Relaxed surfaces of Ba3Y4O9 (R-3c)

Miller indices refer to the conventional cell with roughly a = 6.1 Å, c = 50.8 Å. A slab's termination, or an adsorbate's site, needn't be the most stable one. Unless it was free, the lattice is the bulk crystal's, which may come from another functional.

A (10-14) slab (18 Ba, 54 O and 24 Y atoms), relaxed in r2SCAN:
96
Lattice="6.1205 0 0 0 18.2097 0 0 0 30.4551" pbc="T T F"
O 3.696 11.902 7.954
Ba 6.042 11.384 8.124
O 0.449 6.062 8.61
Ba 3.22 14.326 8.62
O 5.652 15.109 8.685
Ba 2.91 5.414 8.813
O 1.701 9.319 9.59
Y 6.038 17.049 9.634
O 4.288 0.084 9.664
Y 0.071 7.899 9.669
O 4.449 3.545 9.857
Y 3.059 11.138 9.889
O 1.272 12.465 9.929
Y 3.055 1.887 10.084
O 4.745 9.573 10.119
O 1.403 0.318 10.353
O 1.647 3.621 10.456
Y 5.991 4.912 10.472
O 4.399 6.652 10.577
O 1.807 15.614 10.566
O 4.388 12.813 10.69
Y 0.069 14.146 10.672
O 1.27 6.927 11.247
Y 3.06 8.305 11.277
Y 3.061 17.216 11.319
O 5.033 16.122 11.365
Ba 6.103 1.85 11.944
Ba 0.013 10.999 12.006
O 3.473 1.405 12.157
O 2.651 10.449 12.172
Ba 3.002 4.601 12.628
O 5.674 4.464 12.679
O 0.463 13.591 12.825
Ba 3.112 13.567 12.811
O 3.554 7.941 13.392
Ba 6.077 7.16 13.537
O 2.606 17.022 13.471
Ba 0.067 16.303 13.674
Y 3.046 0.951 14.319
O 1.141 2.099 14.304
Y 3.072 10.062 14.326
O 4.942 11.271 14.355
Y 6.069 4.02 14.848
O 1.71 5.425 14.8
Y 0.041 13.15 14.964
O 4.411 14.547 14.965
O 4.405 2.474 15.146
O 1.726 11.594 15.198
O 1.335 8.673 15.257
O 4.776 17.793 15.309
O 4.77 5.72 15.49
Y 3.02 7.117 15.491
Y 3.112 16.247 15.607
O 1.351 14.842 15.655
Y 0.015 1.106 16.136
O 4.239 8.996 16.1
Y 6.108 10.205 16.129
O 1.919 18.168 16.151
Ba 2.994 3.964 16.781
Ba 3.104 13.107 16.918
O 0.454 3.244 16.984
O 5.627 12.325 17.063
O 2.597 6.676 17.63
Ba 6.069 6.7 17.644
Ba 0.059 15.666 17.827
O 3.506 15.803 17.776
O 5.707 0.652 18.298
O 0.409 9.818 18.283
Ba 3.048 9.268 18.449
Ba 3.077 0.207 18.511
Y -0.001 3.051 19.136
O 4.148 4.145 19.09
Y 0 11.962 19.178
O 1.79 13.34 19.208
Y 2.991 6.121 19.783
O 4.793 7.454 19.765
O 1.253 4.653 19.889
O 4.782 13.615 19.878
Y 3.19 15.355 19.983
O 1.413 16.646 19.999
O 1.657 1.739 20.102
O 4.436 10.694 20.336
Y 0.005 0.17 20.371
O 1.788 7.802 20.526
Y 0.001 9.128 20.567
O 4.732 16.722 20.598
O 4.893 1.973 20.791
Y 3.143 3.218 20.821
Y 2.99 12.368 20.786
O 1.359 10.948 20.865
Ba 0.15 14.852 21.643
O 3.528 5.158 21.77
Ba 5.96 5.941 21.835
O 2.612 14.205 21.845
Ba 3.139 8.883 22.331
O 5.485 8.364 22.501

A (10-14) slab (18 Ba, 54 O and 24 Y atoms), relaxed in r2SCAN with the first 38 atoms held:
96
Lattice="6.1205 0 0 0 18.2097 0 0 0 29.8342" pbc="T T F"
O 2.574 6.227 12.164
O 3.547 15.332 12.164
Ba 3.06 0.438 12.785
O 5.695 0.438 12.785
O 0.425 9.543 12.785
Ba 3.06 9.543 12.785
O 3.547 3.754 13.406
O 2.574 12.859 13.406
Ba 0 3.106 13.578
Ba 0 12.211 13.578
Y 3.06 5.919 14.311
O 4.914 7.146 14.346
Y 3.06 15.024 14.311
O 1.207 16.25 14.346
O 1.743 1.324 14.888
Y 0 9.04 14.914
O 4.378 10.429 14.888
Y 0 18.144 14.914
O 1.693 7.473 15.123
O 4.427 16.577 15.123
O 1.367 4.566 15.332
O 4.754 13.67 15.332
Y 3.06 2.999 15.541
Y 3.06 12.103 15.541
O 4.803 1.61 15.567
O 1.317 10.714 15.567
O 4.267 4.893 16.109
Y 0 6.12 16.144
O 1.853 13.997 16.109
Y 0 15.224 16.144
Ba 3.06 8.932 16.877
Ba 3.06 18.037 16.877
O 5.634 8.284 17.049
O 0.486 17.389 17.049
Ba 0 2.495 17.67
O 2.635 2.495 17.67
Ba 0 11.6 17.67
O 3.486 11.6 17.67
O 3.666 7.768 7.96
O 2.455 16.873 7.96
Ba 6.027 7.263 8.128
Ba 0.094 16.368 8.128
Ba 2.922 1.076 8.629
O 0.473 1.838 8.633
Ba 3.199 10.18 8.629
O 5.648 10.943 8.633
O 1.665 5.197 9.513
O 4.456 14.302 9.513
Y 0.046 3.763 9.601
Y 6.075 12.868 9.601
Y 3.035 6.975 9.888
O 1.269 8.347 9.943
Y 3.086 16.08 9.888
O 4.851 17.452 9.943
O 4.73 5.435 10.109
O 1.391 14.54 10.109
O 4.396 2.497 10.547
O 1.724 11.601 10.547
Y 6.086 0.9 10.647
Y 0.034 10.005 10.647
O 4.362 8.682 10.682
O 1.759 17.787 10.682
O 1.175 2.903 11.276
Y 3.049 4.114 11.262
O 4.946 12.008 11.276
Y 3.072 13.219 11.262
Ba 6.115 6.859 11.997
Ba 0.005 15.964 11.997
O 0.442 5.687 18.285
O 5.678 14.792 18.285
Ba 3.053 5.114 18.489
Ba 3.067 14.219 18.489
O 4.237 0.076 19.162
Y 6.086 7.991 19.167
O 1.884 9.181 19.162
Y 0.035 17.096 19.167
Y 2.973 2.06 19.918
O 4.753 3.387 19.92
Y 3.148 11.165 19.918
O 1.367 12.492 19.92
O 1.305 0.467 19.958
O 4.815 9.572 19.958
O 4.416 6.674 20.063
O 1.704 15.779 20.063
Y 0.005 5.12 20.34
Y 6.115 14.225 20.34
O 1.474 3.54 20.488
O 4.646 12.645 20.488
O 1.164 6.954 20.838
Y 2.936 8.171 20.824
O 4.957 16.059 20.838
Y 3.185 17.276 20.824
Ba 6.009 1.695 21.663
Ba 0.112 10.8 21.663
O 3.576 0.97 21.795
O 2.545 10.074 21.795

A (0 1 -1 14) slab (24 Ba, 72 O and 32 Y atoms), relaxed in r2SCAN:
128
Lattice="6.1205 0 0 0 29.8916 0 0 0 27.5371" pbc="T T F"
Ba 5.406 13.628 7.917
Ba 3.774 28.573 7.917
O 4.924 1.087 8.163
O 4.257 16.033 8.163
O 5.139 11.084 8.272
O 4.041 26.03 8.272
O 3.486 4.524 8.923
O 5.695 19.47 8.923
O 2.233 0.225 8.986
O 0.827 15.17 8.986
Y 3.275 2.186 9.104
Y 5.905 17.132 9.104
O 2.727 8.857 9.181
O 0.334 23.802 9.181
Y 3.188 6.682 9.341
Y 5.993 21.628 9.341
Y 3.364 11.046 9.409
Y 5.816 25.991 9.409
Ba 0.004 4.471 9.55
Ba 0.167 9.316 9.601
Ba 3.057 19.417 9.55
Ba 2.893 24.262 9.601
Y 0.232 0.48 9.666
Y 2.829 15.426 9.666
O 3.525 13.28 9.753
O 5.656 28.226 9.753
O 1.312 2.512 10.332
O 1.748 17.457 10.332
O 4.947 6.986 10.428
O 4.234 21.931 10.428
O 4.454 2.054 10.872
O 1.837 6.415 10.939
O 4.727 17 10.872
O 1.223 21.361 10.939
O 1.621 11.251 11.018
O 1.44 26.196 11.018
O 4.419 10.768 11.306
O 4.761 25.714 11.306
O 0.447 0.034 11.971
Y 3.078 12.805 12.018
O 2.613 14.98 11.971
Y 6.103 27.751 12.018
Ba 3.05 8.674 12.086
Ba 0.011 23.619 12.086
Ba 3.131 4.355 12.208
O 5.802 4.497 12.21
Ba 6.05 19.301 12.208
O 3.379 19.443 12.21
Ba 3.104 0.279 12.32
Y 0.084 2.292 12.282
Y 0.045 6.65 12.321
Ba 6.076 15.225 12.32
Y 2.977 17.237 12.282
Y 3.015 21.595 12.321
Y 0.079 11.092 12.601
Y 2.981 26.038 12.601
O 0.486 8.892 12.684
O 2.575 23.838 12.684
O 4.927 12.978 13.231
O 4.254 27.924 13.231
O 1.888 2.528 13.493
O 1.172 17.473 13.493
O 4.422 7.134 13.782
O 1.699 12.36 13.755
O 4.759 22.08 13.782
O 1.362 27.306 13.755
O 4.949 2.021 14.044
O 4.232 16.967 14.044
O 1.194 6.516 14.306
O 1.867 21.462 14.306
Y 6.041 8.402 14.937
O 5.635 10.602 14.853
Y 3.14 23.348 14.937
O 3.546 25.548 14.853
Ba 0.044 4.269 15.217
Y 6.075 12.845 15.217
Ba 3.016 19.215 15.217
Y 3.105 27.79 15.217
O 2.741 0.051 15.327
Ba 0.071 0.193 15.329
Y 3.144 2.257 15.255
O 0.319 14.997 15.327
Ba 2.989 15.139 15.329
Y 6.037 17.203 15.255
Y 3.042 6.689 15.52
Ba 3.071 10.821 15.451
Y 0.018 21.634 15.52
Ba 6.11 25.766 15.451
O 3.508 4.514 15.567
O 5.673 19.46 15.567
O 1.701 8.726 16.231
O 1.359 23.672 16.231
O 4.5 8.244 16.519
O 4.681 23.189 16.519
O 4.283 13.079 16.598
O 4.898 28.025 16.598
O 1.393 2.494 16.666
O 1.667 17.44 16.666
O 1.174 12.509 17.109
O 1.887 27.454 17.109
O 4.372 2.037 17.205
O 4.808 16.983 17.205
O 2.596 6.214 17.784
O 0.465 21.16 17.784
Y 3.292 4.069 17.871
Ba 5.953 10.178 17.936
Y 5.889 19.014 17.871
Ba 3.227 25.124 17.936
Ba 3.064 0.077 17.987
Ba 6.117 15.023 17.987
Y 2.756 8.449 18.129
Y 0.304 23.394 18.129
Y 2.932 12.812 18.196
Y 0.128 27.757 18.196
Y 0.215 2.362 18.433
O 3.394 10.638 18.356
Y 2.845 17.308 18.433
O 5.787 25.583 18.356
O 0.426 0.024 18.614
O 5.293 4.324 18.551
O 2.634 14.97 18.614
O 3.887 19.269 18.551
O 0.981 8.41 19.265
O 2.079 23.356 19.265
O 1.864 3.461 19.374
O 1.197 18.407 19.374
Ba 0.714 5.867 19.62
Ba 2.346 20.812 19.62

A (10-17) slab (18 Ba, 54 O and 24 Y atoms), relaxed in r2SCAN with the first 32 atoms held:
96
Lattice="6.1205 0 0 -3.0603 20.8473 0 0 0 27.7159" pbc="T T F"
O 1.367 20.449 12.167
O 1.743 17.193 12.495
Y 3.06 1.302 12.592
Ba 0 4.208 12.645
O 2.574 10.357 12.618
O 1.207 13.874 12.737
Y 3.06 18.974 12.737
O 1.207 0.101 12.845
O 0.425 6.988 12.791
Ba 3.06 6.988 12.791
Y 0 15.849 12.845
Ba 0 9.768 12.937
O 2.574 3.618 12.965
Y 3.06 12.673 12.991
O -1.317 17.63 13.088
O -1.693 14.374 13.415
O -1.367 11.597 14.3
O 4.378 8.342 14.628
Y 0 13.298 14.725
O 3.547 1.506 14.751
Ba 3.06 16.204 14.779
O 4.914 5.023 14.871
Y 3.06 10.123 14.87
Ba 0 18.984 14.925
O 2.635 18.984 14.925
Y 0 6.997 14.979
O 1.853 12.097 14.979
Ba 0 0.916 15.071
Y 3.06 3.822 15.124
O 0.486 15.614 15.098
O 1.317 8.779 15.221
O 1.693 5.523 15.549
O -1.203 17.852 8.271
O -0.483 7.396 8.396
Ba 3.165 1.079 8.48
O 3.503 3.515 8.505
O 4.196 10.758 8.545
O -1.546 14.263 8.534
Y -0.043 15.886 8.519
Y 3.118 18.86 8.549
Ba 3.211 6.714 8.618
Y 3.052 12.77 8.611
O 5.574 0.357 8.682
Ba -0.103 3.593 8.842
Y -0.183 9.597 8.806
O 1.509 14.29 8.821
O 1.68 17.41 8.937
O 1.334 11.078 9.252
O 1.907 8.23 10.16
O 1.259 5.089 10.31
O 1.846 1.854 10.542
Y 3.008 10.161 10.453
Ba -0.039 13.047 10.45
Ba 2.993 15.682 10.547
Y 0.082 6.999 10.556
O -2.515 19.307 10.562
Y 3.037 3.862 10.672
O -1.111 9.011 10.71
O -0.383 15.88 10.653
Ba 0.028 18.506 10.731
O 4.403 5.59 10.779
O 3.417 12.507 10.781
Y 0.002 0.612 10.873
O 4.767 2.391 11.171
O 1.354 2.733 16.545
Y -0.002 4.512 16.843
O -0.357 13.465 16.935
O -1.343 20.381 16.937
Y 3.084 1.263 17.044
Ba 3.032 7.466 16.985
O -1.949 16.961 17.006
O 3.443 10.092 17.062
O 4.275 3.271 17.174
O -0.545 6.665 17.154
Ba 0.067 10.289 17.169
Y 2.978 18.973 17.16
Ba 3.099 12.925 17.266
Y 0.052 15.81 17.263
O 4.861 0.035 17.406
O 1.153 17.742 17.556
O 1.726 14.893 18.464
O 1.381 8.561 18.779
Ba 0.103 1.531 18.873
O 1.551 11.681 18.895
Y 3.243 16.374 18.91
O 0.546 4.767 19.034
Y 0.008 13.201 19.105
Ba -0.151 19.257 19.098
O 2.618 1.609 19.21
Ba 2.955 4.045 19.236
Y -0.057 7.111 19.167
Y 3.103 10.086 19.197
O -1.514 11.709 19.182
O -1.136 15.214 19.171
O -2.577 18.575 19.32
O 4.263 8.119 19.445

A (1 0 -1 10) slab (18 Ba, 54 O and 24 Y atoms), relaxed in r2SCAN:
96
Lattice="6.1205 0 0 0 24.3684 0 0 0 26.2438" pbc="T T F"
O 4.077 11.987 7.965
O 5.104 24.171 7.965
Y 3.156 10.137 8.101
Y 6.025 22.321 8.101
O 1.77 8.397 8.312
O 1.29 20.581 8.312
O 0.428 5.096 8.776
O 2.632 17.28 8.776
Y 0.029 7.263 8.855
O 4.699 8.962 8.93
Y 3.031 19.447 8.855
O 4.482 21.147 8.93
Ba 2.85 4.327 9.063
Ba 0.21 16.511 9.063
Ba 6.027 1.562 9.439
Ba 3.154 13.746 9.439
O 2.469 1.656 9.484
O 0.592 13.84 9.484
Ba 6.065 11.332 9.591
Ba 3.116 23.517 9.591
O 4.245 6.35 10.22
O 2.524 10.547 10.159
O 4.936 18.534 10.22
O 0.536 22.731 10.159
Y 2.965 8.105 10.35
Y 0.095 20.289 10.35
O 1.029 7.121 10.804
O 2.031 19.305 10.804
O 4.714 3.239 11.022
Y 5.969 5.032 10.981
O 4.467 15.423 11.022
Y 3.212 17.216 10.981
O 1.677 3.862 11.508
O 1.384 16.046 11.508
Y 2.943 2.032 11.586
Y 0.118 14.216 11.586
O 4.231 0.03 11.826
O 4.95 12.214 11.826
Y 3.054 11.099 12.308
Y 0.006 23.283 12.308
O 3.45 8.775 12.38
O 5.731 20.959 12.38
O 1.322 0.666 12.464
O 1.739 12.85 12.464
Ba 6.004 8.306 12.813
Ba 3.177 20.49 12.813
Ba 2.957 5.48 13.122
O 5.579 5.48 13.122
Ba 0.103 17.664 13.122
O 3.602 17.664 13.122
Ba 6.004 2.654 13.431
Ba 3.177 14.838 13.431
O 1.322 10.294 13.779
O 1.739 22.478 13.779
O 3.45 2.185 13.864
Y 0.006 12.045 13.935
O 5.731 14.369 13.864
Y 3.054 24.229 13.935
O 4.231 10.93 14.418
O 4.95 23.114 14.418
O 1.677 7.097 14.736
Y 2.943 8.928 14.658
O 1.384 19.282 14.736
Y 0.118 21.112 14.658
O 4.714 7.721 15.222
O 4.467 19.905 15.222
Y 5.969 5.928 15.263
Y 3.212 18.112 15.263
O 1.029 3.839 15.439
O 2.031 16.023 15.439
Y 2.965 2.854 15.893
Y 0.095 15.039 15.893
O 4.245 4.61 16.024
O 4.936 16.794 16.024
O 2.524 0.413 16.085
O 0.536 12.597 16.085
Ba 3.116 11.812 16.653
Ba 6.065 23.996 16.653
O 2.469 9.304 16.76
Ba 6.027 9.398 16.805
O 0.592 21.488 16.76
Ba 3.154 21.582 16.805
Ba 2.85 6.633 17.181
Ba 0.21 18.817 17.181
O 4.699 1.997 17.314
O 4.482 14.181 17.314
Y 0.029 3.697 17.389
Y 3.031 15.881 17.389
O 0.428 5.864 17.468
O 2.632 18.048 17.468
O 1.77 2.563 17.932
O 1.29 14.747 17.932
Y 3.156 0.823 18.143
Y 6.025 13.007 18.143
O 5.104 11.157 18.279
O 4.077 23.342 18.279
